Relaxed structures from a DFT study of these cases:
- the reaction Hf(SCH3)* + CH3SH(g) → Hf(SCH3)2* + H* (on O) at a top Hf atom (originally bonded to 6 O) on bare monoclinic HfO2(-111)
- a top Hf atom (originally bonded to 6 O) carrying 1 SCH3 (the surface has 1 H on its O atoms) on bare monoclinic HfO2(-111)
- a top Hf atom (originally bonded to 6 O) carrying 2 SCH3 (the surface has 2 H on its O atoms) on bare monoclinic HfO2(-111)

They can include metastable forms and reference structures, such as a clean host or a free molecule. Learned potentials proposed many of the starting structures, and made any amorphous part.

A slab (C2H8Hf36O72S2), relaxed in r2SCAN+rVV10 with the first 36 atoms held:
120
Lattice="11.8704 0 0 -4.9449 11.0328 0 0 0 27.5" pbc="T T F"
O 7.925 3.174 6
O 2.319 6.852 6
O -3.286 10.529 6
O 10.59 0.415 6.448
O 4.985 4.093 6.448
O -0.62 7.771 6.448
O 4.385 0.5 6.553
O -1.22 4.177 6.553
O 5.045 7.855 6.553
O 8.164 0.628 6.949
Hf 9.442 2.306 6.904
O 2.559 4.306 6.949
Hf 3.837 5.984 6.904
O -3.046 7.983 6.949
Hf -1.768 9.662 6.904
O 1.771 1.988 7.136
O 8.036 5.665 7.136
O 2.431 9.343 7.136
Hf 3.791 2.556 7.16
Hf -1.815 6.234 7.16
Hf 4.451 9.911 7.16
Hf 6.25 0.095 7.445
Hf 0.579 0.316 7.425
Hf 0.645 3.773 7.445
Hf 6.844 3.994 7.425
Hf 6.91 7.45 7.445
Hf 1.239 7.671 7.425
O 5.826 2.099 7.943
O 0.221 5.776 7.943
O 6.486 9.454 7.943
O -0.571 2.208 8.154
O 5.695 5.886 8.154
O 0.089 9.564 8.154
O 8.513 3.061 8.492
O 2.908 6.738 8.492
O -2.697 10.416 8.492
O 3.742 2.901 9.125
O -1.877 6.545 9.128
O 4.388 10.25 9.135
O 6.643 0.171 9.499
O 1.028 3.862 9.508
O 7.294 7.528 9.495
O 0.23 0.277 9.749
O 6.493 3.945 9.731
O 0.889 7.62 9.724
Hf 5.508 2.02 10.038
Hf -0.12 5.693 10.035
Hf 6.14 9.394 10.022
O 4.226 0.429 10.193
O 4.875 7.786 10.207
O -1.385 4.101 10.258
Hf 5.974 5.919 10.265
Hf 0.383 9.597 10.27
Hf -0.293 2.264 10.365
Hf 8.534 3.488 10.503
Hf 2.926 7.22 10.488
O -1.569 9.03 10.542
Hf -2.665 10.887 10.468
O 9.642 1.664 10.571
O 4.041 5.357 10.572
Hf 2.776 3.769 10.726
Hf -2.83 7.452 10.716
Hf 8.355 0.094 10.779
O 1.801 1.836 11.032
O 8.031 5.493 11.049
O 2.421 9.188 11.058
O 7.228 1.927 11.28
O 1.618 5.607 11.28
O -3.983 9.28 11.259
O 4.508 2.881 11.619
O -1.08 6.612 11.614
O 5.175 10.237 11.632
O 6.014 6.392 12.293
O 0.381 10.042 12.285
O -0.224 2.635 12.386
O 3.213 7.222 12.612
O -2.375 10.922 12.588
O 8.829 3.587 12.663
O 2.45 3.675 12.827
O -3.196 7.347 12.786
O 3.061 11.029 12.866
Hf 1.469 1.692 13.21
Hf 7.746 5.388 13.196
Hf 1.96 5.651 13.343
Hf -3.595 9.328 13.316
Hf 2.055 9.148 13.355
Hf 7.663 2.02 13.494
Hf 4.473 3.208 13.579
O 6.439 3.848 13.567
Hf -1.141 6.905 13.586
Hf 5.164 10.542 13.59
O 0.276 0.053 13.675
O 0.035 5.101 13.717
O 0.886 7.447 13.666
O 5.688 1.482 13.784
Hf 4.971 7.163 13.792
O 6.376 8.738 13.816
Hf -0.522 10.839 13.867
O 9.714 1.468 13.988
Hf -1.297 3.516 14.177
O 3.881 5.309 14.241
O -1.738 8.948 14.196
O 3.271 1.662 14.306
O -2.391 5.453 14.27
O 3.93 8.991 14.302
O 0.516 2.536 14.811
O 6.59 6.274 14.847
O 0.983 9.967 14.779
H 6.457 5.622 15.541
H 0.574 2.588 15.776
S 8.447 2.71 15.829
H 1.532 4.684 16.022
H 0.627 6.213 16.216
H 6.472 3.957 16.493
C 0.766 5.203 16.616
S -0.792 4.256 16.673
H 7.999 4.92 16.66
C 7.526 3.945 16.785
H 1.158 5.303 17.628
H 7.585 3.672 17.837

A slab (C2H8Hf36O72S2), relaxed in r2SCAN+rVV10 with the first 36 atoms held:
120
Lattice="11.8704 0 0 -4.9449 11.0328 0 0 0 27.5" pbc="T T F"
O 7.925 3.174 6
O 2.319 6.852 6
O -3.286 10.529 6
O 10.59 0.415 6.448
O 4.985 4.093 6.448
O -0.62 7.771 6.448
O 4.385 0.5 6.553
O -1.22 4.177 6.553
O 5.045 7.855 6.553
O 8.164 0.628 6.949
Hf 9.442 2.306 6.904
O 2.559 4.306 6.949
Hf 3.837 5.984 6.904
O -3.046 7.983 6.949
Hf -1.768 9.662 6.904
O 1.771 1.988 7.136
O 8.036 5.665 7.136
O 2.431 9.343 7.136
Hf 3.791 2.556 7.16
Hf -1.815 6.234 7.16
Hf 4.451 9.911 7.16
Hf 6.25 0.095 7.445
Hf 0.579 0.316 7.425
Hf 0.645 3.773 7.445
Hf 6.844 3.994 7.425
Hf 6.91 7.45 7.445
Hf 1.239 7.671 7.425
O 5.826 2.099 7.943
O 0.221 5.776 7.943
O 6.486 9.454 7.943
O -0.571 2.208 8.154
O 5.695 5.886 8.154
O 0.089 9.564 8.154
O 8.513 3.061 8.492
O 2.908 6.738 8.492
O -2.697 10.416 8.492
O 3.74 2.9 9.124
O -1.876 6.549 9.131
O 4.389 10.25 9.134
O 6.642 0.171 9.498
O 1.027 3.86 9.509
O 7.299 7.529 9.496
O 6.493 3.946 9.73
O 0.887 7.621 9.723
O 0.232 0.276 9.751
Hf 5.508 2.019 10.037
Hf -0.125 5.697 10.039
Hf 6.144 9.392 10.021
O 4.223 0.431 10.19
O 4.878 7.786 10.2
O -1.386 4.101 10.256
Hf 5.975 5.921 10.264
Hf 0.381 9.597 10.27
Hf -0.292 2.264 10.365
Hf 8.534 3.487 10.5
Hf 2.929 7.225 10.482
O -1.569 9.032 10.548
Hf -2.666 10.889 10.473
O 9.643 1.663 10.568
O 4.044 5.356 10.571
Hf 2.777 3.766 10.722
Hf -2.824 7.45 10.728
Hf 8.356 0.094 10.775
O 1.794 1.837 11.042
O 8.031 5.494 11.05
O 2.419 9.191 11.053
O 7.227 1.925 11.273
O 1.625 5.609 11.266
O -3.982 9.278 11.266
O 4.507 2.882 11.619
O -1.079 6.607 11.628
O 5.173 10.231 11.63
O 6.017 6.394 12.294
O 0.381 10.055 12.282
O -0.23 2.644 12.389
O 3.233 7.228 12.599
O -2.377 10.929 12.595
O 8.823 3.582 12.653
O 2.446 3.677 12.827
O -3.19 7.344 12.804
O 3.057 11.029 12.86
Hf 1.454 1.705 13.228
Hf 7.744 5.384 13.191
Hf 1.969 5.659 13.315
Hf 2.057 9.156 13.349
Hf -3.593 9.332 13.32
Hf 7.659 2.015 13.488
Hf 4.469 3.211 13.578
O 6.439 3.848 13.574
Hf -1.132 6.906 13.616
O 0.897 7.455 13.625
Hf 5.164 10.542 13.587
O 0.272 0.06 13.672
O 0.059 5.106 13.722
O 5.68 1.484 13.778
Hf 4.975 7.167 13.794
O 6.38 8.739 13.824
Hf -0.526 10.844 13.865
O 9.719 1.468 13.952
Hf -1.307 3.519 14.166
O 3.874 5.314 14.24
O -1.737 8.955 14.202
O 3.261 1.677 14.311
O -2.386 5.421 14.259
O 3.93 8.992 14.302
O 0.98 9.965 14.775
O 0.466 2.517 14.866
O 6.595 6.268 14.852
H 6.448 5.601 15.53
H 0.762 2.983 15.667
S 8.466 2.655 15.814
H 0.04 6.635 15.828
H -1.7 6.649 16.313
H 6.509 3.914 16.498
C -0.705 6.252 16.544
S -0.724 4.445 16.646
H 8.042 4.86 16.666
C 7.563 3.887 16.788
H -0.413 6.673 17.506
H 7.623 3.608 17.838

A slab (C2H8Hf36O72S2), relaxed in r2SCAN+rVV10 with the first 36 atoms held:
120
Lattice="11.8704 0 0 -4.9449 11.0328 0 0 0 27.5" pbc="T T F"
O 7.925 3.174 6
O 2.319 6.852 6
O -3.286 10.529 6
O 10.59 0.415 6.448
O 4.985 4.093 6.448
O -0.62 7.771 6.448
O 4.385 0.5 6.553
O -1.22 4.177 6.553
O 5.045 7.855 6.553
O 8.164 0.628 6.949
Hf 9.442 2.306 6.904
O 2.559 4.306 6.949
Hf 3.837 5.984 6.904
O -3.046 7.983 6.949
Hf -1.768 9.662 6.904
O 1.771 1.988 7.136
O 8.036 5.665 7.136
O 2.431 9.343 7.136
Hf 3.791 2.556 7.16
Hf -1.815 6.234 7.16
Hf 4.451 9.911 7.16
Hf 6.25 0.095 7.445
Hf 0.579 0.316 7.425
Hf 0.645 3.773 7.445
Hf 6.844 3.994 7.425
Hf 6.91 7.45 7.445
Hf 1.239 7.671 7.425
O 5.826 2.099 7.943
O 0.221 5.776 7.943
O 6.486 9.454 7.943
O -0.571 2.208 8.154
O 5.695 5.886 8.154
O 0.089 9.564 8.154
O 8.513 3.061 8.492
O 2.908 6.738 8.492
O -2.697 10.416 8.492
O 3.733 2.883 9.133
O -1.876 6.555 9.132
O 4.384 10.255 9.122
O 6.636 0.183 9.494
O 1.031 3.846 9.511
O 7.293 7.51 9.491
O 0.233 0.287 9.733
O 6.493 3.945 9.726
O 0.892 7.615 9.729
Hf 5.496 2.012 10.043
Hf -0.125 5.7 10.031
Hf 6.158 9.387 10.03
O 4.219 0.424 10.221
O 4.885 7.784 10.232
Hf -0.293 2.253 10.335
O -1.382 4.103 10.258
Hf 5.975 5.914 10.266
Hf 0.39 9.598 10.266
Hf 8.523 3.506 10.482
O 4.027 5.344 10.547
Hf 2.931 7.217 10.484
Hf -2.68 10.845 10.495
O 9.64 1.692 10.563
O -1.545 9.022 10.553
Hf 2.777 3.758 10.735
Hf -2.845 7.475 10.741
Hf 8.356 0.105 10.758
O 2.439 9.19 11.037
O 1.782 1.809 11.076
O 8.036 5.508 11.058
O -3.977 9.277 11.226
O 7.226 1.939 11.289
O 1.617 5.59 11.286
O 4.515 2.889 11.636
O -1.071 6.591 11.626
O 5.17 10.305 11.576
O 5.976 6.277 12.298
O 0.435 10.077 12.269
O -0.217 2.668 12.402
O 8.819 3.603 12.626
O 3.231 7.224 12.598
O -2.395 10.885 12.644
O 2.435 3.646 12.845
O -3.182 7.363 12.812
O 3.07 11.029 12.855
Hf 1.502 1.656 13.224
Hf 7.729 5.42 13.214
Hf 1.996 5.639 13.336
Hf 2.083 9.145 13.347
Hf 7.655 2.022 13.489
O 6.273 8.739 13.482
Hf -3.6 9.3 13.527
Hf 5.152 10.536 13.536
Hf 4.485 3.217 13.598
O 6.457 3.862 13.594
Hf -1.095 6.927 13.581
O 0.925 7.43 13.646
O 0.249 0.096 13.703
O 5.716 1.495 13.826
O 0.097 5.075 13.849
Hf 4.985 7.181 13.776
O 9.713 1.493 13.923
Hf -1.36 3.525 13.931
Hf -0.491 10.816 13.852
O -1.539 8.914 14.124
O 3.881 5.286 14.226
O 3.297 1.638 14.288
O -2.343 5.438 14.277
O 3.937 9 14.325
O 6.661 6.409 14.828
O 1.032 9.97 14.774
H 7.17 7.156 15.234
S 0.514 2.72 15.519
O -3.89 8.743 15.469
S 8.584 2.833 15.788
H -3.098 8.685 16.01
H 10.868 0.979 16.227
H 6.703 4.299 16.268
H 0.697 0.444 16.351
C 0.01 1.274 16.504
C 7.679 4.11 16.71
H 8.247 5.039 16.7
H 0.016 1.571 17.551
H 7.562 3.765 17.736

A slab (C2H8Hf36O72S2), relaxed in r2SCAN+rVV10 with the first 36 atoms held:
120
Lattice="11.8704 0 0 -4.9449 11.0328 0 0 0 27.5" pbc="T T F"
O 7.925 3.174 6
O 2.319 6.852 6
O -3.286 10.529 6
O 10.59 0.415 6.448
O 4.985 4.093 6.448
O -0.62 7.771 6.448
O 4.385 0.5 6.553
O -1.22 4.177 6.553
O 5.045 7.855 6.553
O 8.164 0.628 6.949
Hf 9.442 2.306 6.904
O 2.559 4.306 6.949
Hf 3.837 5.984 6.904
O -3.046 7.983 6.949
Hf -1.768 9.662 6.904
O 1.771 1.988 7.136
O 8.036 5.665 7.136
O 2.431 9.343 7.136
Hf 3.791 2.556 7.16
Hf -1.815 6.234 7.16
Hf 4.451 9.911 7.16
Hf 6.25 0.095 7.445
Hf 0.579 0.316 7.425
Hf 0.645 3.773 7.445
Hf 6.844 3.994 7.425
Hf 6.91 7.45 7.445
Hf 1.239 7.671 7.425
O 5.826 2.099 7.943
O 0.221 5.776 7.943
O 6.486 9.454 7.943
O -0.571 2.208 8.154
O 5.695 5.886 8.154
O 0.089 9.564 8.154
O 8.513 3.061 8.492
O 2.908 6.738 8.492
O -2.697 10.416 8.492
O 3.728 2.906 9.131
O -1.87 6.555 9.127
O 4.394 10.261 9.128
O 6.642 0.184 9.496
O 1.035 3.852 9.512
O 7.299 7.535 9.496
O 0.238 0.284 9.738
O 6.491 3.953 9.732
O 0.879 7.617 9.733
Hf 5.496 2.029 10.027
Hf -0.096 5.691 10.045
Hf 6.14 9.383 10.015
O 4.218 0.427 10.169
O -1.383 4.098 10.236
O 4.873 7.788 10.192
Hf -0.292 2.262 10.333
Hf 5.962 5.941 10.302
Hf 0.385 9.602 10.266
Hf 8.523 3.507 10.482
Hf 2.914 7.206 10.493
Hf -2.661 10.886 10.469
O 9.649 1.679 10.578
O 4.042 5.351 10.565
O -1.559 9.024 10.576
Hf -2.831 7.444 10.711
Hf 8.358 0.106 10.76
Hf 2.764 3.793 10.768
O 2.427 9.196 11.03
O 1.778 1.832 11.065
O 8.018 5.506 11.053
O 7.231 1.941 11.281
O 1.626 5.602 11.303
O -3.986 9.288 11.265
O 4.493 2.857 11.614
O -1.122 6.531 11.616
O 5.191 10.25 11.609
O 6.017 6.425 12.332
O 0.424 10.125 12.262
O -0.211 2.7 12.401
O 8.847 3.611 12.615
O 3.269 7.251 12.572
O -2.363 10.923 12.587
O 8.021 0.011 12.834
O -3.179 7.363 12.797
O 2.411 3.664 12.877
Hf 1.533 1.701 13.214
Hf 7.706 5.428 13.198
Hf 2.095 9.142 13.294
Hf -3.599 9.335 13.318
O 0.846 7.487 13.401
Hf 7.679 2.013 13.475
O 6.505 3.814 13.542
Hf 2.057 5.714 13.492
Hf 4.515 3.175 13.562
Hf -1.117 6.932 13.562
Hf 5.193 10.557 13.556
O 0.305 0.113 13.7
O 5.76 1.449 13.874
O 9.741 1.498 13.925
Hf -1.341 3.557 13.924
O 0.102 5.139 13.907
Hf 4.88 7.165 13.911
O 6.388 8.763 13.853
Hf -0.485 10.811 13.872
O 4.118 5.134 13.974
O -1.725 8.948 14.2
O 3.307 1.61 14.296
O -2.362 5.437 14.268
O 3.953 9.089 14.275
O 1.003 9.877 14.766
O 6.596 6.278 14.881
O 2.918 6.782 15.162
S 0.546 2.758 15.511
H 6.425 5.587 15.529
H 2.477 7.516 15.607
S 8.638 2.794 15.799
H 11.007 0.896 16.143
H 0.866 0.559 16.464
C 0.078 1.309 16.504
H 8.119 5.039 16.542
H 6.679 3.962 16.62
C 7.757 4.04 16.784
H -0.057 1.64 17.532
H 7.948 3.843 17.838
